Relaxed structures from a DFT study of the reaction Si-CH3 + H2S → Si-SH + CH4 of one molecule with one Si-CH3 bond in hydrogenated amorphous silicon carbonitride (SiCN:H) with 39% H (modelled as Si36N22C28H54)

They can include metastable forms, forms that only their symmetry keeps from distorting, and reference structures, such as a clean host or a free molecule. Many lattices were held, and may come from another functional. Learned potentials proposed many of the starting structures, and made any amorphous part.

A cell of the film after the reaction, with the volatile product taken out (27 C, 52 H, 22 N, 1 S and 36 Si atoms), relaxed in r2SCAN+rVV10:
138
Lattice="11.5693 0.2679 -0.4327 0.2692 11.4984 0.0281 -0.4302 0.0328 11.6362" pbc="T T T"
Si 4.469 1.317 -0.151
H 5.406 7.831 -0.146
C 7.76 11.047 0.15
H 8.159 3.379 0.322
Si 8.702 0.964 0.353
N 4.848 2.967 0.435
C 5.266 6.878 0.374
H 0.282 3.441 0.609
H 0.387 5.339 0.645
H 3.452 9.727 0.75
C 0.071 2.396 0.82
H 11.308 8.437 0.76
C 7.902 2.574 1.029
Si 3.304 3.652 0.996
Si 3.57 6.77 1.129
H 6.038 6.801 1.147
H 4.672 10.798 1.113
Si 1.652 1.487 1.232
H 10.906 2.684 1.19
C 0.621 8.821 1.172
Si 0.237 10.651 1.236
C 4.939 0.233 1.277
C 10.055 0.27 1.594
Si 6.164 3.057 1.601
H 10.595 1.165 1.934
H 8.469 2.824 1.945
Si 6.865 10.998 1.852
N 1.673 11.397 1.885
H 6.316 4.489 1.981
C 3.247 5.174 2.007
C 2.791 2.38 2.315
H 3.948 8.892 2.357
H 11.446 6.837 2.466
C 3.353 7.989 2.542
Si 4.198 1.217 2.647
H 4.163 5.023 2.606
Si 1.539 8.406 2.756
N 6.161 9.749 2.888
N 7.675 0.331 3.002
N 5.605 2.183 3.018
H 6.754 8.961 3.153
H 9.519 9.739 3.334
Si 9.57 11.227 3.267
C 0.794 6.85 3.425
Si 1.999 5.437 3.477
Si 2.003 11.287 3.565
H 5.514 6.707 3.711
N 1.022 4.061 3.949
N 1.345 9.732 3.866
Si 6.759 1.391 4.036
Si 1.971 2.61 3.952
C 3.805 11.538 3.98
Si 4.182 7.272 4.09
N 0.923 1.214 4.179
H 7.177 3.565 4.339
Si 5.227 10.331 4.288
H 0.522 6.98 4.483
N 7.609 2.713 4.696
H 10.648 5.669 4.73
N 3.22 5.868 4.696
H 1.062 9.449 4.791
N 10.425 11.672 4.835
Si 11.259 1.529 4.941
N 10.381 3.03 4.947
Si 11.431 4.43 4.853
H 5.326 4.36 5.024
C 5.796 0.329 5.208
C 4.632 8.753 5.218
H 9.441 8.579 5.311
Si 4.049 1.015 5.51
C 3.111 2.723 5.485
H 8.441 5.53 5.546
Si 3.943 4.488 5.552
Si 8.842 3.082 5.827
H 3.754 9.052 5.811
H 5.396 8.414 5.936
H 8.238 9.701 5.969
C 9.229 9.264 6.139
H 6.669 11.669 6.137
H 1.425 10.088 6.28
Si 10.549 10.575 6.276
C 8.527 4.832 6.386
H 0.691 8.463 6.371
N 0.808 4.138 6.732
N 0.625 1.387 6.841
C 0.688 9.47 6.813
Si 1.792 2.724 6.917
H 7.577 4.859 6.935
N 3.703 0.239 7.002
H 1.266 5.009 6.997
H 9.307 5.209 7.056
H 9.188 8.671 7.059
H 4.405 10.815 7.064
N 8.429 2.067 7.233
N 3.959 4.897 7.226
H 7.482 2.436 7.401
H 3.927 5.874 7.498
H 5.38 2.87 8.017
H 7.074 10.958 8.004
C 10.522 11.451 7.963
Si 0.22 0.788 8.396
Si 4.199 3.691 8.436
H 2.786 8.603 8.364
Si 3.185 0.733 8.549
Si 8.701 0.876 8.464
C 2.701 2.567 8.532
Si 1.562 9.455 8.461
H 11.207 4.699 8.816
N 7.645 11.285 8.779
C 1.942 11.218 8.945
H 9.19 8.542 9.261
H 5.466 1.072 9.373
S -0.091 5.755 9.357
Si 10.796 10.304 9.49
N 0.073 2.125 9.576
H 4.52 4.356 9.714
N 0.516 8.841 9.734
C 4.56 0.658 9.824
H 6.548 9.23 9.9
C 9.299 9.318 10.035
H 5.06 11.098 10.048
Si 1.676 2.643 10.101
H 8.404 2.61 10.132
C 8.884 1.623 10.224
Si 7.668 10.182 10.159
Si 10.683 1.785 10.492
H 3.471 9.416 10.696
Si 1.799 11.22 10.774
H 9.559 8.777 10.95
C -0.063 11.243 11.139
N 1.89 4.022 11.169
Si 0.968 5.487 11.189
C 2.201 1.332 11.308
H 4.992 6.102 11.288
Si 1.26 8.481 11.294
H 6.504 11.632 11.312
C 2.651 9.684 11.372
N 1.902 6.89 11.498

A cell of the film with the gas or its products, at a minimum along the reaction's path (28 C, 56 H, 22 N, 1 S and 36 Si atoms), relaxed in r2SCAN+rVV10:
143
Lattice="11.5256 -0.1591 -0.205 -0.1579 11.5632 0.3042 -0.2046 0.3051 11.4798" pbc="T T T"
H 1.013 4.519 0.146
C 5.955 3.742 0.217
H 10.43 9.234 0.238
Si 5.945 1.89 0.338
C 0.469 7.103 0.251
Si 0.323 8.954 0.311
H 9.159 2.675 0.442
H 11.317 3.262 0.436
C 5.426 7.527 0.359
H 7.988 0.762 0.53
H 4.971 4.127 0.518
Si 10.814 5.682 0.744
H 5.195 6.512 0.717
H 1.463 6.88 0.658
H 6.7 4.199 0.879
C 0.349 4.296 0.99
N 2.205 2.096 1.552
N 5.652 10.306 1.582
S 9.495 2.409 1.715
N 1.185 9.521 1.732
Si 2.888 9.701 1.712
Si 5.537 8.583 1.942
N 5.707 1.425 1.967
H 8.242 2.04 2.028
H 2.795 4.561 2.091
H 7.761 8.067 2.093
H 9.993 8.975 2.109
Si 1.611 3.659 2.21
H 9.06 5.707 2.174
N 9.988 6.135 2.194
H 3.491 7.369 2.294
H 5.156 2.17 2.392
N 3.331 11.181 2.574
H 1.423 6.307 2.674
C 3.801 8.346 2.711
Si 2.449 0.884 2.819
N 7.014 8.251 2.764
Si 5.07 11.391 2.752
H -0.005 0.526 2.878
H 7.558 5.29 2.896
H 4.699 4.83 3.088
C 10.419 8.881 3.113
H 6.707 2.765 3.326
Si 0.57 9.756 3.349
H 8.28 0.916 3.517
Si 10.229 7.086 3.624
H 9.033 3.533 3.749
H 9.777 9.496 3.736
C 0.69 11.62 3.7
N 3.298 1.755 4.101
C 1.154 3.927 4.135
Si 1.431 5.816 4.074
C 6.231 2.861 4.3
Si 7.871 5.492 4.344
Si 5.239 4.427 4.41
Si 7.541 8.512 4.382
Si 7.585 0.105 4.527
H 0.697 0.241 4.47
Si 3.059 8.204 4.456
N 1.4 8.764 4.521
C 5.609 11.306 4.487
Si 4.972 1.438 4.647
C 8.696 7.1 4.67
C 9.011 3.965 4.764
N 2.817 6.484 4.87
N 8.152 10.102 4.869
Si 10.949 4.397 5.045
C -0.072 6.41 4.991
N 6.299 5.63 5.059
Si 2.51 2.987 5.167
N 6.145 8.381 5.344
H 9.077 10.128 5.287
Si 7.631 2.86 5.599
C 3.984 4.066 5.701
H 9.053 7.044 5.706
Si 5.347 9.868 5.721
Si 0.654 7.934 5.903
C 3.683 9.205 5.912
N 7.719 1.111 5.997
H 2.921 9.977 5.988
H 9.929 8.878 6.052
Si 5.989 6.895 6.197
Si 3.317 5.626 6.331
H 2.297 11.403 6.3
C 4.825 1.389 6.424
H 11.292 3.928 6.408
C 10.881 8.805 6.565
Si 3.126 0.749 6.948
H 0.941 1.939 6.902
C 1.994 2.251 6.889
Si 5.006 3.16 6.989
N 4.47 6.718 6.992
H -0.248 9.969 6.961
Si 6.383 0.679 7.068
C 6.84 3.63 7.118
H 6.986 4.707 7.149
H 7.056 6.85 7.236
N 1.8 7.777 7.26
Si 3.513 8.12 7.405
C 5.994 10.43 7.365
H 10.659 8.353 7.541
N 2.279 5.029 7.6
H 6.887 9.848 7.63
H 7.218 3.22 8.055
H 1.289 7.678 8.135
H 1.816 5.712 8.185
Si 2.508 3.443 8.287
N 4.198 3.087 8.52
N 6.279 1.282 8.7
Si 4.833 10.272 8.8
H 8.895 10.946 8.819
N 4.056 8.711 8.947
C 3.399 11.557 8.885
H 9.462 1.021 9.057
Si 4.585 1.524 9.179
H 0.833 8.988 9.454
H -0.2 10.409 9.585
C 8.811 11.65 9.654
Si 7.212 0.41 9.85
H 9.665 5.293 10.018
C 1.978 3.422 10.109
C 0.642 9.883 10.051
H 0.885 3.439 10.212
Si 2.148 10.954 10.23
C 5.93 10.513 10.292
H 2.342 4.42 10.414
H 9.355 11.225 10.507
H 8.854 6.733 10.647
H 5.934 4.379 10.669
H 0.319 7.105 10.672
H 2.805 7.265 10.672
Si 3.805 8.364 10.667
H 6.376 9.592 10.668
N 1.604 0.716 10.771
H 0.597 0.721 10.888
C 9.269 5.757 10.93
C 4.324 1.378 10.987
N 7.18 1.397 11.261
Si 2.51 2.043 11.347
H 8.433 5.141 11.277
H 6.19 7.736 11.331
C 3.21 9.977 11.409
Si 4.701 11.059 11.554

A cell of the film with the gas or its products, at a minimum along the reaction's path (28 C, 56 H, 22 N, 1 S and 36 Si atoms), relaxed in r2SCAN+rVV10:
143
Lattice="11.5256 -0.1591 -0.205 -0.1579 11.5632 0.3042 -0.2046 0.3051 11.4798" pbc="T T T"
H 10.031 1.481 -0.029
H -0.028 3.621 0.328
C 5.888 3.805 0.265
C 0.572 6.942 0.291
H 10.44 8.962 0.285
Si 5.908 1.955 0.383
C 5.467 7.579 0.399
Si 0.366 8.814 0.36
H 7.957 0.924 0.629
H 4.901 4.184 0.563
H 1.549 6.691 0.718
S 10.398 0.534 0.849
Si 10.78 5.66 0.798
H 5.255 6.559 0.755
H 6.631 4.264 0.929
C 11.425 3.922 1.117
H 0.05 1.3 1.322
N 2.107 2.064 1.589
H 10.596 3.401 1.621
N 5.644 10.36 1.612
Si 2.888 9.701 1.748
N 1.184 9.477 1.772
H 2.556 4.588 1.864
N 5.622 1.474 1.999
H 8.954 6.227 2.002
Si 5.554 8.639 1.98
H 7.806 8.466 2.11
Si 1.471 3.63 2.228
N 9.956 6.261 2.2
H 9.951 9.091 2.22
H 3.533 7.38 2.33
H 5.043 2.205 2.411
N 3.306 11.186 2.614
H 1.432 6.323 2.703
H 7.527 5.371 2.848
C 3.826 8.362 2.75
N 7.052 8.373 2.794
Si 5.044 11.431 2.784
Si 2.437 0.889 2.877
H 4.606 4.826 3.113
C 10.411 8.954 3.205
H 6.674 2.774 3.328
H -0.023 0.561 3.389
Si 0.581 9.754 3.39
H 8.239 0.978 3.461
H 9.001 3.512 3.694
Si 10.22 7.147 3.666
H 9.836 9.581 3.882
C 0.758 11.586 3.872
N 3.297 1.788 4.128
Si 1.435 5.835 4.101
C 1.158 3.944 4.161
C 6.209 2.895 4.306
Si 7.852 5.535 4.292
Si 5.209 4.449 4.423
Si 7.553 8.569 4.429
Si 7.583 0.163 4.516
Si 3.072 8.217 4.492
C 5.602 11.343 4.512
N 1.411 8.758 4.552
Si 4.97 1.471 4.677
C 8.992 3.984 4.694
C 8.682 7.13 4.7
N 2.818 6.499 4.906
N 8.154 10.162 4.918
Si 10.927 4.415 5.033
N 6.28 5.665 5.03
C -0.08 6.427 5
H 0.883 11.577 4.966
Si 2.506 3.011 5.205
N 6.151 8.412 5.376
H 8.996 10.17 5.487
Si 7.614 2.905 5.587
C 3.977 4.091 5.738
H 9.019 7.031 5.74
Si 5.356 9.905 5.751
Si 0.665 7.939 5.935
C 3.693 9.229 5.944
N 7.714 1.161 5.996
H 2.924 9.994 6.021
H 9.945 8.872 6.061
Si 5.991 6.911 6.2
H 2.316 11.426 6.344
H 11.231 3.934 6.402
Si 3.314 5.649 6.371
C 4.825 1.423 6.458
C 10.886 8.803 6.595
H 0.936 1.955 6.938
C 1.987 2.277 6.932
Si 3.131 0.779 6.991
Si 5 3.192 7.024
N 4.479 6.739 7.016
H -0.251 9.969 7.002
Si 6.391 0.724 7.095
C 6.838 3.674 7.12
H 6.977 4.753 7.152
H 7.066 6.842 7.228
N 1.816 7.796 7.292
Si 3.532 8.145 7.438
C 6.004 10.472 7.396
N 2.27 5.06 7.64
H 10.652 8.345 7.565
H 6.895 9.886 7.658
H 7.239 3.269 8.05
H 1.813 5.747 8.224
H 1.305 7.7 8.167
Si 2.489 3.478 8.338
N 4.182 3.12 8.556
H 8.682 11.121 8.634
N 6.273 1.334 8.734
Si 4.849 10.31 8.834
C 3.399 11.574 8.921
N 4.085 8.739 8.979
H 9.521 0.982 9.125
Si 4.574 1.557 9.212
H 0.862 8.944 9.492
C 8.756 11.648 9.593
H -0.212 10.323 9.672
Si 7.207 0.486 9.906
H 9.644 5.384 10.042
C 0.657 9.818 10.114
H 0.831 3.441 10.244
C 1.928 3.46 10.17
C 5.932 10.577 10.336
Si 2.143 10.942 10.261
H 9.289 10.996 10.292
H 2.244 4.462 10.512
H 5.871 4.445 10.719
H 8.807 6.783 10.726
H 0.431 6.954 10.71
H 2.856 7.279 10.707
Si 3.84 8.39 10.701
H 6.39 9.665 10.721
N 1.589 0.72 10.759
H 0.595 0.649 10.96
C 4.301 1.417 11.018
C 9.242 5.805 10.971
N 7.174 1.499 11.315
H 8.426 5.149 11.295
Si 2.473 2.046 11.368
H 6.235 7.806 11.375
C 3.218 9.992 11.447
Si 4.687 11.103 11.588

A cell of the film with the gas or its products, at a minimum along the reaction's path (28 C, 56 H, 22 N, 1 S and 36 Si atoms), relaxed in r2SCAN+rVV10:
143
Lattice="11.5256 -0.1591 -0.205 -0.1579 11.5632 0.3042 -0.2046 0.3051 11.4798" pbc="T T T"
N 7.406 1.085 -0.059
H 10.505 8.781 0.349
H -0.009 3.385 0.45
S 5.795 3.906 0.441
C 0.704 6.788 0.387
Si 0.438 8.652 0.429
Si 5.933 1.783 0.501
C 5.493 7.497 0.491
H 8.173 1.044 0.607
H 5.315 6.465 0.828
H 1.683 6.582 0.831
Si 10.913 5.487 0.874
C -0.033 3.889 1.424
N 2.238 1.96 1.667
N 5.675 10.243 1.699
H 10.665 3.262 1.775
N 1.227 9.344 1.839
Si 2.927 9.571 1.824
H 2.596 4.49 1.947
N 5.598 1.355 2.107
H 9.05 5.969 2.064
H 7.836 8.232 2.144
Si 5.582 8.524 2.068
N 10.046 6.109 2.245
Si 1.552 3.49 2.305
H 9.972 8.965 2.288
H 4.927 2.049 2.441
H 3.584 7.252 2.421
N 3.333 11.046 2.707
H 1.466 6.2 2.783
C 3.858 8.241 2.835
N 7.094 8.239 2.845
Si 2.468 0.764 2.942
H 7.592 5.235 2.86
Si 5.062 11.295 2.875
H 0.009 0.406 2.986
H 4.577 4.632 3.163
C 10.451 8.814 3.262
H 6.682 2.635 3.382
Si 0.612 9.635 3.448
H 8.272 0.848 3.512
H 9.045 3.384 3.744
Si 10.267 7.004 3.712
C 0.709 11.502 3.799
H 9.887 9.427 3.959
N 3.317 1.637 4.227
C 1.209 3.819 4.243
Si 1.477 5.708 4.178
Si 7.878 5.406 4.31
C 6.239 2.763 4.368
Si 5.222 4.307 4.461
Si 7.604 8.448 4.47
Si 7.624 0.035 4.578
Si 3.1 8.111 4.571
N 1.439 8.667 4.639
C 5.643 11.218 4.59
C 9.026 3.86 4.742
C 8.718 6.993 4.733
Si 5.005 1.342 4.751
H 0.551 11.656 4.877
N 6.289 5.547 5.011
N 2.852 6.389 4.98
N 8.204 10.038 4.972
Si 10.964 4.294 5.098
C -0.039 6.306 5.072
Si 2.542 2.885 5.292
N 6.185 8.306 5.396
H 9.055 10.049 5.528
Si 7.654 2.78 5.633
C 4.017 3.967 5.809
H 9.056 6.88 5.771
Si 5.402 9.785 5.818
Si 0.698 7.821 6.012
C 3.735 9.123 6.019
N 7.764 1.037 6.052
H 2.971 9.893 6.102
Si 6.025 6.791 6.186
H 9.956 8.706 6.171
Si 3.362 5.533 6.437
H 2.325 11.318 6.424
C 4.873 1.296 6.536
H 11.255 3.812 6.471
C 10.907 8.654 6.691
C 2.041 2.166 7.03
Si 3.171 0.656 7.067
H 0.989 1.848 7.056
Si 5.05 3.07 7.085
H 7.003 4.642 7.14
N 4.536 6.632 7.054
H 7.151 6.702 7.131
H -0.25 9.825 7.103
Si 6.45 0.598 7.161
C 6.882 3.561 7.157
N 1.863 7.681 7.362
Si 3.582 8.031 7.503
C 6.062 10.345 7.466
N 2.344 4.952 7.732
H 10.694 8.18 7.659
H 6.957 9.763 7.727
H 7.296 3.199 8.1
H 1.357 7.571 8.238
H 1.891 5.638 8.32
Si 2.56 3.368 8.428
N 4.26 3.008 8.637
N 6.35 1.21 8.8
Si 4.906 10.189 8.908
H 7.469 5.607 9.037
N 4.135 8.622 9.049
H 8.965 10.996 8.971
C 3.452 11.455 8.996
H 5.79 6.2 9.15
Si 4.645 1.43 9.275
H 7.148 7.329 9.34
H 9.581 0.984 9.393
C 6.805 6.309 9.537
H 0.935 8.835 9.552
H -0.173 10.181 9.757
C 8.879 11.612 9.873
Si 7.264 0.382 10.008
H 9.926 5.143 10.11
C 0.709 9.692 10.19
H 0.917 3.367 10.344
C 2.013 3.354 10.259
Si 2.185 10.832 10.344
C 5.995 10.462 10.414
H 5.373 4.193 10.586
H 2.362 4.343 10.608
H 6.829 6.107 10.6
H 9.094 6.597 10.668
H 9.37 11.07 10.691
H 0.587 6.785 10.812
H 2.919 7.148 10.761
Si 3.884 8.273 10.773
H 6.462 9.552 10.792
N 1.642 0.613 10.856
H 0.64 0.588 11.019
C 9.468 5.62 10.986
C 4.367 1.274 11.082
H 8.609 5.006 11.277
Si 2.544 1.941 11.457
H 6.269 7.774 11.492
C 3.257 9.873 11.52
Si 4.739 10.966 11.663

A cell of the film after the reaction, with the volatile product taken out (27 C, 52 H, 22 N, 1 S and 36 Si atoms), relaxed in r2SCAN+rVV10:
138
Lattice="11.5256 -0.1591 -0.205 -0.1579 11.5632 0.3042 -0.2046 0.3051 11.4798" pbc="T T T"
N 7.422 1.073 -0.065
H 10.509 8.847 0.345
H -0.04 3.398 0.414
S 5.879 3.926 0.38
C 0.611 6.784 0.351
Si 0.429 8.66 0.422
Si 5.957 1.791 0.487
C 5.513 7.463 0.471
H 8.212 1.081 0.573
H 1.59 6.529 0.77
H 5.283 6.451 0.836
Si 10.816 5.491 0.853
C 11.445 3.738 1.186
N 2.226 1.967 1.656
H 10.627 3.241 1.735
N 5.695 10.236 1.695
N 1.244 9.326 1.831
Si 2.943 9.569 1.817
H 2.56 4.501 1.903
N 5.622 1.364 2.098
H 9.008 5.966 2.117
Si 5.606 8.512 2.054
H 7.854 8.206 2.178
Si 1.521 3.5 2.276
N 10.01 6.105 2.263
H 9.985 8.958 2.287
H 4.949 2.055 2.436
H 3.592 7.251 2.411
N 3.348 11.053 2.689
H 1.481 6.214 2.774
C 3.879 8.237 2.824
Si 2.478 0.768 2.929
H 7.571 5.236 2.918
N 7.098 8.223 2.864
Si 5.08 11.298 2.866
H 0.022 0.396 2.98
H 4.644 4.696 3.185
C 10.465 8.809 3.261
H 6.701 2.649 3.391
Si 0.629 9.627 3.44
H 8.285 0.848 3.515
Si 10.274 7.004 3.72
H 9.054 3.393 3.759
C 0.726 11.495 3.788
H 9.901 9.427 3.956
N 3.332 1.641 4.213
C 1.214 3.822 4.224
Si 1.49 5.712 4.167
C 6.256 2.769 4.377
Si 7.898 5.406 4.361
Si 5.254 4.324 4.49
Si 7.608 8.436 4.492
Si 7.635 0.033 4.578
Si 3.122 8.103 4.565
N 1.462 8.663 4.629
C 5.654 11.214 4.586
Si 5.017 1.344 4.747
C 9.046 3.859 4.761
C 8.737 6.997 4.761
H 0.569 11.646 4.867
N 2.867 6.384 4.978
N 8.21 10.034 4.971
Si 10.984 4.293 5.099
N 6.328 5.539 5.1
C -0.024 6.307 5.069
Si 2.554 2.885 5.276
N 6.211 8.286 5.448
H 9.05 10.042 5.545
Si 7.669 2.778 5.649
C 4.026 3.966 5.81
H 9.08 6.899 5.798
Si 5.417 9.777 5.826
Si 0.716 7.823 6.003
C 3.751 9.11 6.019
N 7.774 1.032 6.055
H 9.988 8.737 6.143
H 2.987 9.88 6.096
Si 6.045 6.784 6.27
Si 3.366 5.529 6.441
H 2.346 11.309 6.414
C 4.882 1.294 6.531
H 11.287 3.812 6.469
C 10.933 8.677 6.671
H 0.997 1.84 7.035
C 2.048 2.159 7.014
Si 3.182 0.652 7.06
Si 5.059 3.067 7.088
N 4.533 6.617 7.087
H -0.209 9.845 7.072
Si 6.456 0.595 7.16
C 6.897 3.545 7.184
H 7.038 4.624 7.215
H 7.121 6.71 7.297
N 1.87 7.679 7.361
Si 3.587 8.024 7.51
C 6.071 10.344 7.469
H 10.708 8.218 7.643
N 2.334 4.941 7.721
H 6.964 9.762 7.733
H 7.297 3.142 8.115
H 1.357 7.558 8.232
H 1.891 5.627 8.317
Si 2.559 3.359 8.416
N 4.259 3 8.633
N 6.352 1.199 8.8
Si 4.915 10.187 8.909
H 8.976 11.013 8.944
C 3.459 11.452 8.994
N 4.148 8.618 9.051
Si 4.649 1.426 9.274
H 9.584 0.996 9.382
H 0.964 8.823 9.554
H -0.15 10.168 9.737
C 8.889 11.618 9.854
Si 7.276 0.374 10.002
H 9.671 5.194 10.11
C 2.013 3.346 10.247
C 0.727 9.684 10.185
H 0.917 3.356 10.335
Si 2.2 10.826 10.342
C 6.008 10.455 10.412
H 5.439 4.2 10.528
H 2.36 4.337 10.592
H 8.903 6.654 10.748
H 9.389 11.07 10.663
H 0.464 6.802 10.768
H 2.903 7.162 10.773
Si 3.893 8.268 10.771
H 6.465 9.541 10.795
N 1.654 0.604 10.857
H 0.654 0.577 11.023
C 9.282 5.661 11.024
C 4.379 1.28 11.081
H 8.426 5.061 11.358
Si 2.549 1.94 11.45
H 6.282 7.668 11.453
C 3.277 9.871 11.517
Si 4.755 10.967 11.662

A cell of the film after the gas was taken out (28 C, 54 H, 22 N and 36 Si atoms), relaxed in r2SCAN+rVV10:
140
Lattice="11.5256 -0.1591 -0.205 -0.1579 11.5632 0.3042 -0.2046 0.3051 11.4798" pbc="T T T"
H 11.461 3.349 0.094
C 0.569 6.888 0.231
H 10.48 8.958 0.229
C 5.882 3.799 0.264
Si 0.399 8.766 0.306
Si 5.927 1.947 0.371
C 5.494 7.562 0.353
H 8.125 1.098 0.517
H 4.893 4.164 0.574
H 1.55 6.629 0.645
Si 10.783 5.594 0.745
H 5.284 6.541 0.706
H 6.624 4.269 0.922
C 11.418 3.844 1.073
N 2.198 2.073 1.539
H 10.604 3.341 1.621
N 5.669 10.34 1.578
N 1.217 9.427 1.715
Si 2.917 9.673 1.701
H 2.531 4.606 1.785
Si 5.58 8.618 1.937
N 5.604 1.458 1.977
H 8.975 6.102 2.001
H 7.831 8.36 2.063
Si 1.492 3.602 2.163
N 9.98 6.212 2.153
H 9.963 9.06 2.169
H 3.564 7.355 2.294
H 4.967 2.163 2.352
N 3.322 11.155 2.576
H 1.451 6.319 2.657
C 3.854 8.34 2.708
N 7.074 8.335 2.75
Si 5.056 11.404 2.749
Si 2.454 0.873 2.812
H 7.549 5.35 2.804
H -0.005 0.501 2.862
H 4.622 4.802 3.067
C 10.439 8.916 3.145
H 6.677 2.749 3.277
Si 0.603 9.732 3.324
H 8.261 0.954 3.407
H 9.024 3.498 3.645
Si 10.247 7.112 3.61
C 0.7 11.6 3.67
H 9.871 9.537 3.835
N 3.305 1.746 4.096
C 1.187 3.928 4.106
Si 1.463 5.818 4.051
Si 7.872 5.514 4.249
C 6.229 2.873 4.261
H 0.701 0.188 4.445
Si 5.228 4.428 4.376
Si 3.097 8.209 4.449
Si 7.581 8.545 4.38
Si 7.607 0.14 4.468
N 1.436 8.768 4.512
C 5.628 11.318 4.472
Si 4.989 1.446 4.633
C 9.017 3.966 4.647
C 8.71 7.105 4.649
N 2.84 6.49 4.86
N 8.184 10.141 4.86
Si 10.957 4.399 4.983
N 6.3 5.645 4.982
C -0.05 6.413 4.954
Si 2.526 2.988 5.159
N 6.184 8.393 5.335
H 9.03 10.151 5.424
Si 7.639 2.884 5.537
C 3.997 4.072 5.691
H 9.053 7.007 5.686
Si 5.39 9.884 5.713
N 7.744 1.14 5.946
Si 0.691 7.931 5.888
C 3.724 9.216 5.904
H 9.962 8.845 6.025
H 2.96 9.986 5.981
Si 6.016 6.89 6.154
Si 3.337 5.634 6.324
H 2.319 11.412 6.302
C 4.852 1.4 6.415
H 11.261 3.915 6.351
C 10.908 8.786 6.552
Si 3.153 0.758 6.948
H 0.963 1.941 6.908
C 2.014 2.262 6.894
Si 5.025 3.172 6.975
N 4.504 6.722 6.97
H -0.234 9.955 6.952
Si 6.424 0.704 7.051
C 6.865 3.654 7.069
H 7.003 4.732 7.1
H 7.093 6.814 7.18
N 1.843 7.786 7.246
Si 3.561 8.131 7.396
C 6.041 10.453 7.357
H 10.684 8.329 7.525
N 2.299 5.046 7.599
H 6.935 9.872 7.623
H 7.264 3.251 8.001
H 1.33 7.665 8.116
H 1.855 5.732 8.194
Si 2.524 3.463 8.296
N 4.218 3.104 8.511
N 6.318 1.315 8.69
Si 4.887 10.299 8.799
H 8.935 11.093 8.849
N 4.121 8.726 8.937
C 3.43 11.56 8.881
H 9.553 1.094 9.245
Si 4.615 1.543 9.168
C 9.013 0.16 9.438
H 0.941 8.923 9.442
H -0.175 10.267 9.619
Si 7.244 0.497 9.895
H 9.635 5.316 9.997
C 1.977 3.451 10.13
C 0.702 9.785 10.069
H 0.881 3.467 10.222
Si 2.172 10.93 10.227
C 5.978 10.573 10.301
H 2.327 4.443 10.467
H 0.417 6.909 10.647
H 9.355 11.195 10.565
N 1.619 0.706 10.741
H 5.851 4.441 10.716
H 8.806 6.722 10.678
H 2.877 7.272 10.666
Si 3.869 8.377 10.657
H 6.435 9.663 10.691
H 0.617 0.678 10.899
C 9.237 5.743 10.925
C 4.345 1.4 10.974
N 7.193 1.518 11.295
Si 2.515 2.04 11.331
H 8.42 5.091 11.253
H 6.261 7.793 11.328
C 3.254 9.98 11.403
Si 4.725 11.09 11.55
